Relaxed structures from a DFT study of these cases:
- tricarbonyl(trimethylenemethane)ruthenium adsorbed on a full inhibitor layer of pivalic acid (bound by tBuCOOH → C5H9O2* + ½ H2; 3.4 per nm²) on bare Cu(111)
- the reaction Ru(tmm)(CO)3 → Ru(tmm)(CO)2* + CO* (Ru(tmm)(CO)3 = tricarbonyl(trimethylenemethane)ruthenium) at a full inhibitor layer of pivalic acid (bound by tBuCOOH → C5H9O2* + ½ H2; 3.4 per nm²) on bare Cu(111)
- the reaction [C5H9O2]* + Ru(tmm)(CO)3 → [C5H9O2]Ru(tmm)(CO)2* + CO (Ru(tmm)(CO)3 = tricarbonyl(trimethylenemethane)ruthenium) at a full inhibitor layer of pivalic acid (bound by tBuCOOH → C5H9O2* + ½ H2; 3.4 per nm²) on bare Cu(111)
- tricarbonyl(trimethylenemethane)ruthenium adsorbed on a full inhibitor layer of pivalic acid (bound by tBuCOOH → C5H9O2* + ½ H2; 3.4 per nm²), less one molecule per cell, on bare Cu(111)
- the reaction Ru(tmm)(CO)3 → Ru(tmm)(CO)2* + CO* (Ru(tmm)(CO)3 = tricarbonyl(trimethylenemethane)ruthenium) at a full inhibitor layer of pivalic acid (bound by tBuCOOH → C5H9O2* + ½ H2; 3.4 per nm²), less one molecule per cell, on bare Cu(111)

They can include metastable forms and reference structures, such as a clean host or a free molecule. Learned potentials proposed many of the starting structures, and made any amorphous part.

A slab (C31Cu108H51O12Ru), relaxed in r2SCAN+rVV10 with the first 54 atoms held:
203
Lattice="13.0813 0 0 -6.5407 11.3288 0 0 0 30" pbc="T T F"
Cu 2.907 0 6
Cu 7.267 0 6
Cu 11.628 0 6
Cu 0.727 1.259 6
Cu 5.087 1.259 6
Cu 9.448 1.259 6
Cu -1.454 2.518 6
Cu 2.907 2.518 6
Cu 7.267 2.518 6
Cu 0.727 3.776 6
Cu 5.087 3.776 6
Cu 9.448 3.776 6
Cu -1.454 5.035 6
Cu 2.907 5.035 6
Cu 7.267 5.035 6
Cu -3.634 6.294 6
Cu 0.727 6.294 6
Cu 5.087 6.294 6
Cu -1.454 7.553 6
Cu 2.907 7.553 6
Cu 7.267 7.553 6
Cu -3.634 8.811 6
Cu 0.727 8.811 6
Cu 5.087 8.811 6
Cu -5.814 10.07 6
Cu -1.453 10.07 6
Cu 2.907 10.07 6
Cu 1.454 0 8.056
Cu 5.814 0 8.056
Cu 10.174 0 8.056
Cu -0.727 1.259 8.056
Cu 3.634 1.259 8.056
Cu 7.994 1.259 8.056
Cu 1.454 2.518 8.056
Cu 5.814 2.518 8.056
Cu 10.174 2.518 8.056
Cu -0.727 3.776 8.056
Cu 3.634 3.776 8.056
Cu 7.994 3.776 8.056
Cu -2.907 5.035 8.056
Cu 1.454 5.035 8.056
Cu 5.814 5.035 8.056
Cu -0.727 6.294 8.056
Cu 3.634 6.294 8.056
Cu 7.994 6.294 8.056
Cu -2.907 7.553 8.056
Cu 1.454 7.553 8.056
Cu 5.814 7.553 8.056
Cu -5.087 8.811 8.056
Cu -0.727 8.811 8.056
Cu 3.634 8.811 8.056
Cu -2.907 10.07 8.056
Cu 1.454 10.07 8.056
Cu 5.814 10.07 8.056
Cu 0 0.009 10.097
Cu 4.385 0 10.126
Cu 6.528 1.245 10.103
Cu 2.16 1.25 10.101
Cu 10.901 1.255 10.073
Cu 4.337 2.499 10.13
Cu 8.692 2.5 10.098
Cu 6.509 3.749 10.117
Cu 10.895 3.764 10.078
Cu 0.003 4.991 10.144
Cu 4.355 5.029 10.129
Cu 8.704 5.02 10.068
Cu -2.181 6.295 10.109
Cu 2.164 6.276 10.08
Cu 6.514 6.29 10.134
Cu -0.031 7.536 10.108
Cu 4.352 7.523 10.091
Cu 8.687 7.534 10.109
Cu -2.176 8.8 10.11
Cu 2.175 8.797 10.076
Cu 6.54 8.779 10.096
Cu -4.356 10.068 10.083
Cu -0.009 10.055 10.08
Cu 4.36 10.053 10.06
Cu 2.179 11.313 10.072
Cu 0.016 2.515 10.185
Cu 2.155 3.746 10.16
Cu 9.454 1.222 12.103
Cu 11.566 2.493 12.105
Cu 5.013 3.81 12.147
Cu 9.424 3.756 12.091
Cu -1.498 4.996 12.11
Cu 2.83 5.048 12.112
Cu 7.271 5.008 12.086
Cu 0.706 6.292 12.112
Cu 9.415 6.251 12.089
Cu 2.866 7.545 12.104
Cu -3.651 8.794 12.085
Cu 0.77 8.791 12.08
Cu 5.053 8.833 12.062
Cu -1.429 10.049 12.147
Cu 2.916 10.047 12.112
Cu 7.25 10.039 12.074
Cu -3.604 11.27 12.068
Cu 0.798 11.283 12.079
Cu 5.043 11.292 12.084
Cu 0.651 1.208 12.206
Cu 5.169 1.256 12.19
Cu 2.84 2.512 12.162
Cu 7.321 2.483 12.164
Cu 5.047 6.311 12.201
Cu -1.508 7.503 12.203
Cu 7.278 7.532 12.243
Cu 0.661 3.789 12.44
O 3.117 1.257 13.743
O 6.314 1.886 13.928
O -0.573 9.841 13.947
H -1.153 2.204 13.99
O 5.061 3.724 14.111
H -1.226 5.077 14.15
O 4.911 6.845 14.101
O 0.976 0.795 14.163
O -1.312 7.744 14.167
O 6.983 7.688 14.197
O 0.889 3.801 14.407
C 2.179 0.793 14.505
C 5.894 2.914 14.58
C -0.638 8.73 14.573
H -2.984 9.851 14.605
C 5.831 7.488 14.687
H 8.401 3.675 14.802
H 10.265 4.548 14.76
H 7.336 5.092 14.942
H 1.5 7.095 14.912
H 4.383 9.712 14.939
H 10.429 2.18 14.967
C 11.52 2.252 15.015
C -1.786 4.762 15.046
H -4.687 9.532 14.982
H 1.902 9.664 15.113
H 6.103 10.095 15.11
C -3.758 9.954 15.37
H 4.75 0.431 15.53
H 11.917 1.37 15.52
C 7.712 4.207 15.465
C 0.409 3.673 15.592
C 5.244 9.646 15.613
C -1.137 3.545 15.708
H -1.798 5.631 15.706
C 2.618 0.101 15.778
H 0.118 6.394 15.754
C 0.852 7.194 15.791
C 0.177 8.566 15.849
C 6.566 3.273 15.902
H 3.401 7.703 15.934
H 7.853 1.528 15.969
C 5.501 8.179 16.009
C 1.213 9.681 15.963
H 0.734 10.658 15.983
C 3.957 0.661 16.243
H -3.451 9.37 16.24
H 8.268 4.539 16.345
H 5.199 4.902 16.254
H 3.891 1.744 16.359
H 5.013 10.23 16.508
C 7.161 2.067 16.618
O 1.147 3.65 16.595
C 4.232 7.621 16.627
H 7.593 8.416 16.577
H -5.929 11.138 16.562
H 1.465 7.055 16.679
C 5.61 4.054 16.798
C 1.561 0.241 16.868
H 4.346 6.573 16.897
H 1.795 9.552 16.878
H 6.387 1.376 16.951
H -1.546 7.844 16.976
C 6.659 8.056 16.997
H 1.403 1.29 17.114
H 4.777 3.443 17.141
C -1.646 3.46 17.144
H 10.342 3.456 17.13
C -0.774 8.613 17.054
H -1.254 9.588 17.138
H 4.213 0.239 17.215
H 6.795 7.012 17.292
H 7.706 2.406 17.501
H 3.992 8.179 17.535
H -1.315 2.542 17.625
H -1.305 4.3 17.745
H 6.148 4.413 17.679
H -4.642 11.055 17.77
H 6.434 8.633 17.897
H 2.507 6.164 18.041
H -0.201 8.436 17.967
H 0.06 6.062 18.471
Ru 1.517 3.629 18.876
C 2.66 5.572 18.932
C 3.019 2.521 18.987
O 3.957 1.906 19.263
H 3.682 5.482 19.279
C 0.35 2.26 19.406
C 0.27 5.462 19.35
O -0.309 1.431 19.865
C 1.596 5.443 19.867
H -0.559 5.285 20.024
C 1.817 4.412 20.853
H 2.819 4.279 21.244
H 1.018 4.184 21.548

A slab (C27Cu108H42O11Ru), relaxed in r2SCAN+rVV10 with the first 54 atoms held:
189
Lattice="13.0813 0 0 -6.5407 11.3288 0 0 0 27.5" pbc="T T F"
Cu 2.907 0 6
Cu 7.267 0 6
Cu 11.628 0 6
Cu 0.727 1.259 6
Cu 5.087 1.259 6
Cu 9.448 1.259 6
Cu -1.454 2.518 6
Cu 2.907 2.518 6
Cu 7.267 2.518 6
Cu 0.727 3.776 6
Cu 5.087 3.776 6
Cu 9.448 3.776 6
Cu -1.454 5.035 6
Cu 2.907 5.035 6
Cu 7.267 5.035 6
Cu -3.634 6.294 6
Cu 0.727 6.294 6
Cu 5.087 6.294 6
Cu -1.454 7.553 6
Cu 2.907 7.553 6
Cu 7.267 7.553 6
Cu -3.634 8.811 6
Cu 0.727 8.811 6
Cu 5.087 8.811 6
Cu -5.814 10.07 6
Cu -1.453 10.07 6
Cu 2.907 10.07 6
Cu 1.454 0 8.055
Cu 5.814 0 8.055
Cu 10.174 0 8.055
Cu -0.727 1.259 8.055
Cu 3.634 1.259 8.055
Cu 7.994 1.259 8.055
Cu 1.454 2.518 8.055
Cu 5.814 2.518 8.055
Cu 10.174 2.518 8.055
Cu -0.727 3.776 8.055
Cu 3.634 3.776 8.055
Cu 7.994 3.776 8.055
Cu -2.907 5.035 8.055
Cu 1.454 5.035 8.055
Cu 5.814 5.035 8.055
Cu -0.727 6.294 8.055
Cu 3.634 6.294 8.055
Cu 7.994 6.294 8.055
Cu -2.907 7.553 8.055
Cu 1.454 7.553 8.055
Cu 5.814 7.553 8.055
Cu -5.087 8.811 8.055
Cu -0.727 8.811 8.055
Cu 3.634 8.811 8.055
Cu -2.907 10.07 8.055
Cu 1.454 10.07 8.055
Cu 5.814 10.07 8.055
Cu 2.18 1.228 10.072
Cu 10.903 1.221 10.089
Cu 6.52 1.256 10.139
Cu -0.014 2.498 10.07
Cu 4.37 2.501 10.137
Cu 8.702 2.499 10.083
Cu 6.542 3.748 10.119
Cu -2.18 3.777 10.087
Cu 2.171 3.75 10.06
Cu -0.017 5.041 10.109
Cu 4.372 5.023 10.095
Cu 8.695 5.026 10.087
Cu -2.179 6.27 10.1
Cu 2.156 6.288 10.111
Cu 6.518 6.287 10.095
Cu 4.355 7.568 10.083
Cu 8.715 7.552 10.068
Cu -2.177 8.814 10.104
Cu 2.157 8.794 10.122
Cu 6.517 8.809 10.13
Cu -0.022 10.034 10.122
Cu 4.367 10.046 10.124
Cu -4.378 10.075 10.145
Cu 2.165 11.304 10.062
Cu 6.527 11.294 10.11
Cu 0.015 7.534 10.158
Cu -2.166 11.311 10.163
Cu 2.893 4.968 12.043
Cu 0.674 1.24 12.057
Cu 9.444 1.22 12.061
Cu 2.855 2.522 12.073
Cu 11.599 2.492 12.069
Cu 0.709 3.727 12.054
Cu 9.43 3.765 12.058
Cu 7.26 5.068 12.118
Cu 5.054 6.34 12.101
Cu 9.421 6.283 12.101
Cu -1.491 7.51 12.095
Cu 2.917 7.537 12.116
Cu 7.283 7.539 12.091
Cu -3.643 8.768 12.099
Cu 2.892 10.082 12.088
Cu 0.75 11.296 12.076
Cu 5.127 1.245 12.226
Cu 7.323 2.462 12.195
Cu 5.103 3.786 12.169
Cu -1.494 4.995 12.181
Cu 0.726 6.225 12.239
Cu 0.738 8.771 12.225
Cu -1.461 10.011 12.223
Cu -3.655 11.317 12.15
Cu 5.057 11.301 12.243
Cu 5.055 8.784 12.311
Cu 7.253 10.012 12.268
O 2.661 1.154 13.845
O 6.174 4.503 13.924
C 4.11 7.323 13.896
O -1.325 4.829 14.127
H 4.589 6.353 14.111
H 3.025 7.179 14.081
C 11.762 0.731 14.215
O 4.813 1.618 14.201
O 7.557 2.769 14.176
O 0.645 5.893 14.224
O 0.757 8.983 14.204
O -1.276 9.92 14.185
C -5.328 10.003 14.407
C 3.612 1.634 14.56
O 11.423 1.793 14.571
C 7.006 3.804 14.613
Ru 5.822 10.232 14.597
H 2.419 4.094 14.678
H 2.937 9.67 14.735
C -0.366 5.358 14.761
C -0.208 9.58 14.767
O -4.285 9.721 14.831
H 4.18 4.126 14.923
H 8.092 6.189 14.854
C 4.601 8.307 14.873
H 9.36 4.974 15.026
H 6.578 7.478 15.048
C 3.849 9.45 15.284
H 6.588 0.775 15.423
C 3.226 3.876 15.385
H 1.057 2.202 15.534
C 8.511 5.44 15.531
C 5.891 8.199 15.475
H 8.177 0.013 15.569
C 3.208 2.398 15.82
H -2.346 6.639 15.815
C 7.463 4.392 15.948
C 7.192 0.107 16.035
H -0.883 7.591 15.998
H 5.743 5.727 16.068
C -0.021 10.062 16.211
C 1.819 1.974 16.282
H 8.889 2.785 16.292
H -2.253 4.102 16.327
H 3.094 4.521 16.253
C -0.562 5.471 16.275
H 3.795 9.677 16.342
H -2.031 10.858 16.301
H 8.871 5.948 16.428
C -1.428 6.736 16.389
C 6.01 10.854 16.365
H 1.801 0.901 16.473
H 1.395 6.386 16.544
H 5.985 8.326 16.547
H 1.702 8.754 16.465
H 5.233 2.282 16.605
H -0.716 3.353 16.735
C 6.332 5.078 16.712
C 8.129 3.347 16.835
C -1.309 4.263 16.837
C -1.374 10.231 16.897
H 7.329 0.552 17.022
C 4.206 2.197 16.958
C 0.744 5.663 17.034
H -1.871 9.271 17.036
H 1.274 4.716 17.119
C 0.894 9.176 17.058
H 1.561 2.483 17.213
H 7.393 2.645 17.223
H 5.662 4.35 17.163
H 4.083 1.22 17.42
H -1.678 6.925 17.436
O 6.064 11.232 17.445
H 6.759 5.684 17.515
H 0.349 8.357 17.522
H 4.029 2.953 17.726
H 8.601 3.844 17.686
H -1.505 4.424 17.9
H 1.33 9.775 17.862
H -1.228 10.686 17.88
H 0.529 6.012 18.047

A slab (C27Cu108H42O11Ru), relaxed in r2SCAN+rVV10 with the first 54 atoms held:
189
Lattice="13.0813 0 0 -6.5407 11.3288 0 0 0 27.5" pbc="T T F"
Cu 2.907 0 6
Cu 7.267 0 6
Cu 11.628 0 6
Cu 0.727 1.259 6
Cu 5.087 1.259 6
Cu 9.448 1.259 6
Cu -1.454 2.518 6
Cu 2.907 2.518 6
Cu 7.267 2.518 6
Cu 0.727 3.776 6
Cu 5.087 3.776 6
Cu 9.448 3.776 6
Cu -1.454 5.035 6
Cu 2.907 5.035 6
Cu 7.267 5.035 6
Cu -3.634 6.294 6
Cu 0.727 6.294 6
Cu 5.087 6.294 6
Cu -1.454 7.553 6
Cu 2.907 7.553 6
Cu 7.267 7.553 6
Cu -3.634 8.811 6
Cu 0.727 8.811 6
Cu 5.087 8.811 6
Cu -5.814 10.07 6
Cu -1.453 10.07 6
Cu 2.907 10.07 6
Cu 1.454 0 8.055
Cu 5.814 0 8.055
Cu 10.174 0 8.055
Cu -0.727 1.259 8.055
Cu 3.634 1.259 8.055
Cu 7.994 1.259 8.055
Cu 1.454 2.518 8.055
Cu 5.814 2.518 8.055
Cu 10.174 2.518 8.055
Cu -0.727 3.776 8.055
Cu 3.634 3.776 8.055
Cu 7.994 3.776 8.055
Cu -2.907 5.035 8.055
Cu 1.454 5.035 8.055
Cu 5.814 5.035 8.055
Cu -0.727 6.294 8.055
Cu 3.634 6.294 8.055
Cu 7.994 6.294 8.055
Cu -2.907 7.553 8.055
Cu 1.454 7.553 8.055
Cu 5.814 7.553 8.055
Cu -5.087 8.811 8.055
Cu -0.727 8.811 8.055
Cu 3.634 8.811 8.055
Cu -2.907 10.07 8.055
Cu 1.454 10.07 8.055
Cu 5.814 10.07 8.055
Cu 2.177 1.232 10.077
Cu 10.907 1.219 10.086
Cu 6.52 1.258 10.135
Cu -0.004 2.512 10.092
Cu 4.365 2.503 10.14
Cu 8.701 2.505 10.088
Cu 2.15 3.743 10.1
Cu 6.541 3.751 10.123
Cu 10.89 3.765 10.059
Cu 0.003 5.026 10.115
Cu 4.367 5.018 10.099
Cu 8.691 5.028 10.091
Cu -2.186 6.291 10.071
Cu 2.167 6.288 10.1
Cu 6.519 6.283 10.1
Cu 4.359 7.563 10.081
Cu 8.714 7.551 10.072
Cu -2.177 8.816 10.104
Cu 2.16 8.792 10.119
Cu 6.52 8.809 10.13
Cu -0.021 10.036 10.116
Cu 4.368 10.044 10.12
Cu -4.379 10.075 10.147
Cu 2.169 11.306 10.063
Cu 6.526 11.292 10.102
Cu 0.014 7.534 10.151
Cu -2.166 11.314 10.159
Cu 0.661 1.216 12.048
Cu 2.895 4.971 12.049
Cu 9.44 1.225 12.058
Cu 2.862 2.511 12.093
Cu 11.571 2.509 12.057
Cu 9.447 3.782 12.077
Cu -1.519 5.023 12.069
Cu 7.263 5.064 12.134
Cu 5.057 6.334 12.108
Cu 9.432 6.281 12.12
Cu -1.489 7.494 12.103
Cu 2.928 7.542 12.111
Cu 7.287 7.534 12.093
Cu -3.642 8.766 12.101
Cu 2.898 10.08 12.084
Cu -3.656 11.317 12.149
Cu 0.755 11.296 12.073
Cu 5.14 1.237 12.216
Cu 7.328 2.467 12.192
Cu 0.674 3.721 12.186
Cu 5.106 3.784 12.175
Cu 0.733 6.249 12.201
Cu 0.744 8.782 12.209
Cu -1.46 10.006 12.211
Cu 5.051 11.307 12.236
Cu 5.059 8.779 12.29
Cu 7.253 10.013 12.277
O 2.71 1.254 13.824
C 4.12 7.274 13.896
O 6.212 4.49 13.959
O 0.156 3.824 14.118
H 4.591 6.298 14.102
H 3.036 7.138 14.085
C 11.445 0.592 14.229
O 4.888 1.532 14.204
O 7.564 2.727 14.175
O 0.831 5.955 14.173
O 0.773 9.006 14.18
O -1.301 9.848 14.168
C -5.347 10.045 14.355
O 10.866 1.524 14.631
C 3.697 1.604 14.574
C 7.037 3.767 14.63
Ru 5.786 10.192 14.574
C 0.259 4.949 14.688
H 2.535 3.971 14.751
C -0.232 9.519 14.754
H 2.933 9.574 14.826
O -4.299 9.822 14.807
H 8.188 6.146 14.936
C 4.629 8.243 14.878
H 9.383 4.85 14.957
H 6.631 7.459 14.969
H 4.263 4.103 15.116
H -2.014 6.261 15.073
C 3.868 9.361 15.337
C 5.943 8.161 15.43
C 3.298 3.783 15.508
C 8.603 5.34 15.545
H 6.543 0.65 15.569
H -0.674 7.258 15.619
H 1.198 2.004 15.689
H -2 3.727 15.703
H 1.577 11.219 15.822
C 3.344 2.29 15.889
C -1.287 6.4 15.877
C 7.529 4.323 15.968
C -0.404 5.157 16.051
H 5.859 5.712 16.13
C -0.108 9.893 16.235
C 0.553 11.283 16.2
H 8.95 2.703 16.269
H -2.152 10.625 16.323
C 6.029 10.857 16.32
C 1.996 1.8 16.403
H 3.072 4.383 16.39
H 9.061 5.774 16.435
H 3.856 9.576 16.4
C -1.246 3.954 16.454
H 6.075 8.282 16.499
H 1.642 8.615 16.457
H 2.035 0.724 16.586
H 5.404 2.306 16.559
H -0.633 3.062 16.582
C 8.185 3.244 16.824
C 6.439 5.043 16.761
H 1.385 6.163 16.792
H -1.83 6.604 16.803
H -1.962 8.972 16.876
C -1.493 9.958 16.873
C 4.413 2.093 16.955
C 0.786 8.95 17.039
C 0.659 5.421 17.122
H 7.133 0.349 17.218
H 7.448 2.524 17.18
H 5.756 4.339 17.231
H 4.413 1.078 17.343
H 1.757 2.288 17.351
H -1.75 4.164 17.401
H 1.183 4.5 17.377
H 0.237 8.075 17.378
O 6.11 11.257 17.39
H 6.906 5.636 17.552
H 8.648 3.71 17.697
H 4.213 2.77 17.789
H 1.152 9.472 17.927
H -1.406 10.299 17.908
H 0.173 5.788 18.03

A slab (C20Cu108H36O8), relaxed in r2SCAN+rVV10 with the first 54 atoms held:
172
Lattice="13.0813 0 0 -6.5407 11.3288 0 0 0 25" pbc="T T F"
Cu 2.907 0 6
Cu 7.267 0 6
Cu 11.628 0 6
Cu 0.727 1.259 6
Cu 5.087 1.259 6
Cu 9.448 1.259 6
Cu -1.454 2.518 6
Cu 2.907 2.518 6
Cu 7.267 2.518 6
Cu 0.727 3.776 6
Cu 5.087 3.776 6
Cu 9.448 3.776 6
Cu -1.454 5.035 6
Cu 2.907 5.035 6
Cu 7.267 5.035 6
Cu -3.634 6.294 6
Cu 0.727 6.294 6
Cu 5.087 6.294 6
Cu -1.454 7.553 6
Cu 2.907 7.553 6
Cu 7.267 7.553 6
Cu -3.634 8.811 6
Cu 0.727 8.811 6
Cu 5.087 8.811 6
Cu -5.814 10.07 6
Cu -1.453 10.07 6
Cu 2.907 10.07 6
Cu 1.454 0 8.056
Cu 5.814 0 8.056
Cu 10.174 0 8.056
Cu -0.727 1.259 8.056
Cu 3.634 1.259 8.056
Cu 7.994 1.259 8.056
Cu 1.454 2.518 8.056
Cu 5.814 2.518 8.056
Cu 10.174 2.518 8.056
Cu -0.727 3.776 8.056
Cu 3.634 3.776 8.056
Cu 7.994 3.776 8.056
Cu -2.907 5.035 8.056
Cu 1.454 5.035 8.056
Cu 5.814 5.035 8.056
Cu -0.727 6.294 8.056
Cu 3.634 6.294 8.056
Cu 7.994 6.294 8.056
Cu -2.907 7.553 8.056
Cu 1.454 7.553 8.056
Cu 5.814 7.553 8.056
Cu -5.087 8.811 8.056
Cu -0.727 8.811 8.056
Cu 3.634 8.811 8.056
Cu -2.907 10.07 8.056
Cu 1.454 10.07 8.056
Cu 5.814 10.07 8.056
Cu 2.188 1.224 10.096
Cu 10.887 1.238 10.08
Cu -0.004 2.516 10.101
Cu 4.364 2.507 10.132
Cu 8.679 2.497 10.121
Cu 2.15 3.763 10.106
Cu 6.525 3.753 10.124
Cu 10.9 3.753 10.085
Cu -0.003 5.037 10.122
Cu 4.356 5.014 10.092
Cu 8.718 5.014 10.073
Cu -2.176 6.274 10.091
Cu 2.159 6.29 10.099
Cu 6.532 6.278 10.08
Cu 0.011 7.542 10.128
Cu 4.359 7.538 10.076
Cu 8.72 7.54 10.077
Cu -2.172 8.827 10.123
Cu 2.167 8.808 10.092
Cu 6.538 8.794 10.077
Cu -4.359 10.062 10.102
Cu -0.022 10.058 10.118
Cu 4.353 10.051 10.088
Cu 2.163 11.311 10.085
Cu 6.531 11.311 10.082
Cu 6.503 1.273 10.173
Cu -2.173 11.313 10.186
Cu 7.285 0.029 12.087
Cu 0.688 1.221 12.091
Cu 9.447 1.232 12.127
Cu 11.582 2.441 12.102
Cu 2.852 2.523 12.079
Cu 9.447 3.758 12.098
Cu -1.506 4.996 12.12
Cu 2.89 5.033 12.084
Cu 7.303 5.069 12.062
Cu 5.096 6.319 12.114
Cu 9.443 6.273 12.12
Cu -1.482 7.507 12.095
Cu 2.965 7.541 12.09
Cu 7.264 7.545 12.121
Cu -3.657 8.75 12.11
Cu 0.77 8.794 12.126
Cu 5.09 8.8 12.132
Cu 7.221 10.024 12.107
Cu 2.94 10.076 12.12
Cu 5.082 11.298 12.137
Cu 0.709 3.741 12.185
Cu 5.049 3.805 12.163
Cu 0.771 6.3 12.202
Cu -3.69 11.251 12.161
Cu 5.045 1.251 12.268
Cu 7.272 2.537 12.292
Cu -1.431 10.002 12.281
O -0.391 4.193 13.88
O 5.303 4.361 14.043
O 1.079 9.148 14.014
O 2.745 0.03 14.101
O 4.43 1.506 14.156
O 7.221 3.212 14.197
O 0.606 6.165 14.2
O -0.977 10.006 14.238
C -0.144 5.238 14.586
C 3.437 0.917 14.676
C 6.362 4.022 14.653
C 0.171 9.721 14.685
H -2.535 6.392 14.844
H 7.224 6.55 14.831
H 1.247 2.358 14.994
H 8.568 5.423 15.1
H 2.656 3.423 15.209
H 8.114 0.589 15.262
H -1.291 7.5 15.428
H 10.67 3.911 15.475
H 6.403 0.875 15.59
C 7.674 5.858 15.551
C 2.058 2.633 15.674
C -1.847 6.595 15.67
C -0.894 5.409 15.903
H 4.982 6.106 15.86
H 2.674 9.807 15.924
C 7.297 0.372 15.957
C 2.927 1.412 16.03
C 6.682 4.756 15.961
H 1.198 0.098 16.101
C 0.542 10.184 16.092
C -1.689 4.156 16.257
H 4.73 2.533 16.396
H -1.034 3.293 16.386
H 7.97 6.432 16.433
H 8.227 3.337 16.52
H 1.611 3.027 16.59
C 5.438 5.407 16.562
H -2.44 6.774 16.57
H 1.765 8.444 16.563
C 1.838 9.531 16.566
C 2.063 0.354 16.712
H 0.679 6.643 16.739
H -1.554 10.216 16.662
H 4.686 4.667 16.836
H 7.567 0.787 16.931
C 4.069 1.857 16.934
H -3.913 10.767 16.895
C 7.36 3.825 16.966
C 0.093 5.768 17.015
C -0.598 9.887 17.068
H -2.234 4.321 17.19
H 0.78 4.946 17.221
H 4.657 1.009 17.285
H 6.675 3.053 17.319
H -0.665 8.818 17.276
H 5.721 5.956 17.463
H 2.058 9.863 17.584
H 1.713 0.738 17.674
H 3.669 2.377 17.808
H 7.69 4.406 17.83
H -0.457 5.989 17.933
H -0.417 10.403 18.014

A slab (C20Cu108H36O8), relaxed in r2SCAN+rVV10 with the first 54 atoms held:
172
Lattice="13.0813 0 0 -6.5407 11.3288 0 0 0 25" pbc="T T F"
Cu 2.907 0 6
Cu 7.267 0 6
Cu 11.628 0 6
Cu 0.727 1.259 6
Cu 5.087 1.259 6
Cu 9.448 1.259 6
Cu -1.454 2.518 6
Cu 2.907 2.518 6
Cu 7.267 2.518 6
Cu 0.727 3.776 6
Cu 5.087 3.776 6
Cu 9.448 3.776 6
Cu -1.454 5.035 6
Cu 2.907 5.035 6
Cu 7.267 5.035 6
Cu -3.634 6.294 6
Cu 0.727 6.294 6
Cu 5.087 6.294 6
Cu -1.454 7.553 6
Cu 2.907 7.553 6
Cu 7.267 7.553 6
Cu -3.634 8.811 6
Cu 0.727 8.811 6
Cu 5.087 8.811 6
Cu -5.814 10.07 6
Cu -1.453 10.07 6
Cu 2.907 10.07 6
Cu 1.454 0 8.056
Cu 5.814 0 8.056
Cu 10.174 0 8.056
Cu -0.727 1.259 8.056
Cu 3.634 1.259 8.056
Cu 7.994 1.259 8.056
Cu 1.454 2.518 8.056
Cu 5.814 2.518 8.056
Cu 10.174 2.518 8.056
Cu -0.727 3.776 8.056
Cu 3.634 3.776 8.056
Cu 7.994 3.776 8.056
Cu -2.907 5.035 8.056
Cu 1.454 5.035 8.056
Cu 5.814 5.035 8.056
Cu -0.727 6.294 8.056
Cu 3.634 6.294 8.056
Cu 7.994 6.294 8.056
Cu -2.907 7.553 8.056
Cu 1.454 7.553 8.056
Cu 5.814 7.553 8.056
Cu -5.087 8.811 8.056
Cu -0.727 8.811 8.056
Cu 3.634 8.811 8.056
Cu -2.907 10.07 8.056
Cu 1.454 10.07 8.056
Cu 5.814 10.07 8.056
Cu 2.188 1.224 10.095
Cu 10.887 1.238 10.081
Cu -0.004 2.516 10.101
Cu 4.364 2.507 10.132
Cu 8.679 2.497 10.121
Cu 2.15 3.763 10.105
Cu 6.525 3.752 10.125
Cu 10.9 3.753 10.085
Cu -0.003 5.036 10.122
Cu 4.357 5.014 10.093
Cu 8.718 5.014 10.073
Cu -2.176 6.274 10.091
Cu 2.159 6.29 10.099
Cu 6.531 6.278 10.08
Cu 0.011 7.542 10.129
Cu 4.359 7.538 10.076
Cu 8.72 7.54 10.077
Cu -2.172 8.827 10.122
Cu 2.167 8.808 10.092
Cu 6.538 8.794 10.077
Cu -4.359 10.063 10.103
Cu -0.022 10.057 10.118
Cu 4.354 10.051 10.088
Cu 2.163 11.311 10.085
Cu 6.531 11.311 10.082
Cu 6.504 1.272 10.172
Cu -2.173 11.313 10.187
Cu 7.287 0.028 12.087
Cu 0.688 1.22 12.09
Cu 9.448 1.232 12.126
Cu 11.583 2.441 12.103
Cu 2.852 2.522 12.078
Cu 9.447 3.759 12.099
Cu -1.506 4.997 12.119
Cu 2.891 5.032 12.084
Cu 7.303 5.069 12.062
Cu 5.096 6.318 12.115
Cu 9.443 6.273 12.118
Cu -1.482 7.508 12.094
Cu 2.964 7.541 12.089
Cu 7.264 7.545 12.121
Cu -3.657 8.751 12.11
Cu 0.77 8.794 12.126
Cu 5.09 8.799 12.131
Cu 7.221 10.023 12.107
Cu 2.94 10.076 12.119
Cu 5.083 11.298 12.139
Cu 0.709 3.74 12.183
Cu 5.05 3.804 12.166
Cu 0.771 6.299 12.203
Cu -3.69 11.251 12.162
Cu 5.046 1.251 12.267
Cu 7.273 2.536 12.292
Cu -1.431 10.002 12.282
O -0.393 4.19 13.877
O 5.308 4.361 14.046
O 1.074 9.142 14.016
O 2.745 0.041 14.103
O 4.44 1.506 14.157
O 7.222 3.205 14.198
O 0.608 6.158 14.202
O -0.981 10.003 14.239
C -0.147 5.234 14.584
C 3.443 0.925 14.677
C 6.365 4.017 14.655
C 0.166 9.715 14.688
H -2.533 6.393 14.824
H 7.219 6.547 14.834
H 1.279 2.404 14.982
H 8.568 5.424 15.096
H 2.704 3.444 15.21
H 8.113 0.58 15.273
H -1.292 7.499 15.422
H 10.659 3.911 15.46
H 6.401 0.866 15.597
C 7.674 5.855 15.551
C 2.089 2.664 15.669
C -1.852 6.593 15.657
C -0.904 5.405 15.897
H 4.984 6.095 15.875
H 2.67 9.798 15.929
C 7.294 0.362 15.965
C 2.935 1.428 16.029
C 6.688 4.749 15.963
H 1.186 0.14 16.089
C 0.537 10.173 16.096
C -1.704 4.154 16.246
H 4.755 2.519 16.405
H -1.051 3.289 16.379
H 7.973 6.428 16.433
H 8.241 3.336 16.513
H 1.643 3.066 16.583
C 5.444 5.394 16.572
H -2.454 6.772 16.552
H 1.759 8.431 16.559
C 1.832 9.519 16.569
C 2.051 0.384 16.707
H 0.676 6.628 16.739
H -1.56 10.207 16.665
H 4.695 4.65 16.844
H 7.561 0.775 16.941
C 4.08 1.853 16.939
H -3.938 10.789 16.893
C 7.374 3.819 16.963
C 0.076 5.763 17.017
C -0.604 9.875 17.07
H -2.254 4.321 17.176
H 0.749 4.934 17.239
H 4.652 0.995 17.293
H 6.695 3.043 17.318
H -0.673 8.805 17.274
H 5.728 5.939 17.475
H 2.05 9.844 17.589
H 1.7 0.773 17.666
H 3.683 2.379 17.811
H 7.705 4.4 17.828
H -0.482 6 17.926
H -0.423 10.387 18.019
